Relaxed surfaces of SnV2O6 (P42/mnm)

Miller indices refer to the conventional cell with roughly a = 4.6 Å, c = 8.9 Å. A slab's termination, or an adsorbate's site, needn't be the most stable one. Unless it was free, the lattice is the bulk crystal's, which may come from another functional.

A (110) slab (48 O, 8 Sn and 16 V atoms, net moment 16 μB), relaxed in r2SCAN:
72
Lattice="6.4248 0 0 0 9.1816 0 0 0 26.8651" pbc="T T F"
O 0 0 7.238
O 0 2.91 7.301
O 0 6.271 7.301
V 0 1.494 8.246
V 0 7.688 8.246
O 1.988 1.617 8.398
O 4.436 1.617 8.398
O 2.04 4.591 8.426
O 4.385 4.591 8.426
O 1.988 7.564 8.398
O 4.436 7.564 8.398
Sn 0 4.591 8.508
Sn 3.212 0 8.69
V 3.212 3.072 8.826
V 3.212 6.11 8.826
O 0 0 9.631
O 0 2.997 9.855
O 0 6.185 9.855
O 3.212 3.059 10.532
O 3.212 6.123 10.532
O 3.212 0 10.674
Sn 0 0 11.646
V 0 3.063 11.662
V 0 6.118 11.662
O 1.332 1.594 11.76
O 5.093 1.594 11.76
O 1.206 4.591 11.808
O 5.218 4.591 11.808
O 1.332 7.588 11.76
O 5.093 7.588 11.76
V 3.212 1.478 11.947
V 3.212 7.704 11.947
Sn 3.212 4.591 12.061
O 3.212 0 13.126
O 3.212 2.942 13.211
O 3.212 6.24 13.211
O 0 0 13.739
O 0 2.942 13.654
O 0 6.24 13.654
Sn 0 4.591 14.804
V 0 1.478 14.918
V 0 7.704 14.918
O 1.881 1.594 15.105
O 4.544 1.594 15.105
O 2.006 4.591 15.057
O 4.419 4.591 15.057
O 1.881 7.588 15.105
O 4.544 7.588 15.105
Sn 3.212 0 15.22
V 3.212 3.063 15.203
V 3.212 6.118 15.203
O 0 0 16.191
O 0 3.059 16.334
O 0 6.123 16.334
O 3.212 2.997 17.01
O 3.212 6.185 17.01
O 3.212 0 17.234
V 0 3.072 18.039
V 0 6.11 18.039
Sn 0 0 18.175
O 1.172 4.591 18.439
Sn 3.212 4.591 18.357
O 5.252 4.591 18.439
O 1.224 1.617 18.467
O 5.201 1.617 18.467
O 1.224 7.564 18.467
O 5.201 7.564 18.467
V 3.212 1.494 18.619
V 3.212 7.688 18.619
O 3.212 0 19.627
O 3.212 2.91 19.564
O 3.212 6.271 19.564
